Relaxed crystal structures

CaCo2Ge2 (I4/mmm), relaxed in r2SCAN:
{"group": "I4/mmm", "cell": {"a": 4.01, "c": 10.225}, "sites": [["Ca", "2a", 0, 0, 0], ["Co", "4d", 0, 0.5, 0.25], ["Ge", "4e", 0, 0, 0.3698]]}
